Relaxed structures: Fm-3m Rh(111) on P21/m Nb2Se3(10-1)

11 cells of Rh(111) on 2 of Nb2Se3(10-1), with [2-31] along [010]; the film is strained by +4.1% and −3.6% in the plane and +0.0% along its normal. The learned potential PET-MAD placed the film on the substrate, for up to three pairs of terminations. DFT then relaxed up to 6 Å on each side of the interface, with the rest of the substrate held and the rest of the film rigid, and the same atoms of each slab alone.

The interface (Nb16Rh66Se24), relaxed in r2SCAN+rVV10:
106
Lattice="6.9056 0 0 0 9.9641 0 0 0 35.84" pbc="T T F"
Se 2.59 6.445 6.735
Se 6.043 6.445 6.735
Se 0.869 9.724 6.873
Se 4.322 9.724 6.873
Se 0.869 3.458 7.234
Se 4.322 3.458 7.234
Nb 2.596 1.621 7.702
Nb 6.049 1.621 7.702
Nb 2.592 8.319 8.447
Nb 6.045 8.319 8.447
Nb 0.862 5.904 8.578
Nb 4.315 5.904 8.578
Nb 0.866 2.658 9.747
Nb 4.319 2.658 9.747
Se 2.592 0.767 10.039
Se 6.045 0.767 10.039
Se 0.866 7.795 10.246
Se 4.319 7.795 10.246
Se 2.595 4.665 10.393
Se 6.047 4.665 10.393
Se 4.322 2.523 12.69
Se 0.885 2.574 12.652
Se 2.579 9.328 12.719
Se 6.046 9.284 12.741
Se 4.316 6.284 13.277
Se 0.885 6.268 13.36
Nb 6.029 4.415 13.546
Nb 2.636 4.402 13.583
Nb 2.452 1.269 14.412
Nb 6.212 1.274 14.352
Nb 0.892 8.74 14.513
Nb 4.274 8.701 14.481
Nb 4.433 5.465 15.786
Nb 0.691 5.552 15.917
Se 4.349 0.67 16.043
Se 6.068 3.464 15.989
Se 2.592 3.569 16.026
Se 5.994 7.593 16.132
Se 2.596 7.513 16.244
Se 0.827 0.589 16.269
Rh 5.952 5.151 18.247
Rh 4.021 3.384 18.349
Rh 1.543 4.255 18.259
Rh 3.444 6.068 18.336
Rh 4.649 0.641 18.407
Rh 2.156 1.52 18.41
Rh 6.527 2.497 18.404
Rh 0.917 6.925 18.38
Rh 5.346 7.901 18.424
Rh 2.803 8.729 18.416
Rh 0.285 9.695 18.479
Rh 3.637 1.864 20.533
Rh 1.139 2.755 20.547
Rh 5.529 3.655 20.533
Rh 3.031 4.569 20.526
Rh 0.53 5.432 20.516
Rh 4.937 6.342 20.519
Rh 1.796 0.019 20.57
Rh 6.159 0.949 20.564
Rh 2.408 7.258 20.575
Rh 6.817 8.176 20.574
Rh 4.296 9.067 20.555
Rh 3.285 0.336 22.728
Rh 0.771 1.241 22.738
Rh 5.155 2.148 22.714
Rh 2.647 3.063 22.717
Rh 0.139 3.957 22.705
Rh 4.543 4.852 22.711
Rh 2.033 5.76 22.713
Rh 6.424 6.658 22.715
Rh 3.925 7.563 22.717
Rh 1.4 8.489 22.73
Rh 5.792 9.394 22.724
Rh 4.788 0.63 24.902
Rh 2.277 1.536 24.902
Rh 6.672 2.442 24.902
Rh 4.16 3.347 24.902
Rh 1.649 4.253 24.902
Rh 6.044 5.159 24.902
Rh 3.533 6.065 24.902
Rh 1.022 6.971 24.902
Rh 5.416 7.877 24.902
Rh 2.905 8.782 24.902
Rh 0.394 9.688 24.902
Rh 1.903 0.02 27.061
Rh 6.297 0.925 27.061
Rh 3.786 1.831 27.061
Rh 1.275 2.737 27.061
Rh 5.669 3.643 27.061
Rh 3.158 4.549 27.061
Rh 0.647 5.455 27.061
Rh 5.041 6.36 27.061
Rh 2.53 7.266 27.061
Rh 0.019 8.172 27.061
Rh 4.414 9.078 27.061
Rh 3.415 0.319 29.195
Rh 0.903 1.225 29.195
Rh 5.298 2.131 29.195
Rh 2.787 3.037 29.195
Rh 0.276 3.942 29.195
Rh 4.67 4.848 29.195
Rh 2.159 5.754 29.195
Rh 6.553 6.66 29.195
Rh 4.042 7.566 29.195
Rh 1.531 8.472 29.195
Rh 5.926 9.377 29.195

The strained slab of Fm-3m Rh(111) alone (Rh66), relaxed in r2SCAN+rVV10:
66
Lattice="6.9056 0 0 0 9.9641 0 0 0 24" pbc="T T F"
Rh 4.706 0.705 6.612
Rh 2.195 1.611 6.612
Rh 6.589 2.517 6.612
Rh 4.078 3.423 6.612
Rh 1.567 4.33 6.612
Rh 5.961 5.235 6.612
Rh 3.45 6.141 6.612
Rh 0.939 7.045 6.612
Rh 5.334 7.953 6.612
Rh 2.822 8.858 6.612
Rh 0.311 9.765 6.612
Rh 1.81 0.086 8.744
Rh 6.204 0.992 8.744
Rh 3.693 1.897 8.744
Rh 1.182 2.803 8.744
Rh 5.577 3.709 8.744
Rh 3.065 4.615 8.744
Rh 0.554 5.521 8.745
Rh 4.949 6.427 8.744
Rh 2.438 7.332 8.744
Rh 6.832 8.238 8.744
Rh 4.321 9.144 8.744
Rh 3.317 0.394 10.916
Rh 0.806 1.3 10.916
Rh 5.201 2.206 10.916
Rh 2.69 3.111 10.916
Rh 0.178 4.017 10.916
Rh 4.573 4.923 10.916
Rh 2.062 5.829 10.916
Rh 6.456 6.735 10.916
Rh 3.945 7.641 10.916
Rh 1.434 8.546 10.916
Rh 5.828 9.452 10.916
Rh 4.827 0.692 13.099
Rh 2.316 1.598 13.099
Rh 6.71 2.504 13.099
Rh 4.199 3.41 13.099
Rh 1.688 4.316 13.099
Rh 6.082 5.221 13.099
Rh 3.571 6.127 13.099
Rh 1.06 7.033 13.099
Rh 5.455 7.939 13.099
Rh 2.943 8.845 13.099
Rh 0.432 9.75 13.099
Rh 1.941 0.082 15.258
Rh 6.335 0.988 15.258
Rh 3.824 1.894 15.258
Rh 1.313 2.799 15.258
Rh 5.708 3.705 15.258
Rh 3.197 4.611 15.258
Rh 0.685 5.517 15.258
Rh 5.08 6.423 15.258
Rh 2.569 7.329 15.258
Rh 0.058 8.234 15.258
Rh 4.452 9.14 15.258
Rh 3.453 0.381 17.392
Rh 0.942 1.287 17.392
Rh 5.336 2.193 17.392
Rh 2.825 3.099 17.392
Rh 0.314 4.005 17.392
Rh 4.709 4.91 17.392
Rh 2.197 5.816 17.392
Rh 6.592 6.722 17.392
Rh 4.081 7.628 17.392
Rh 1.57 8.534 17.392
Rh 5.964 9.44 17.392
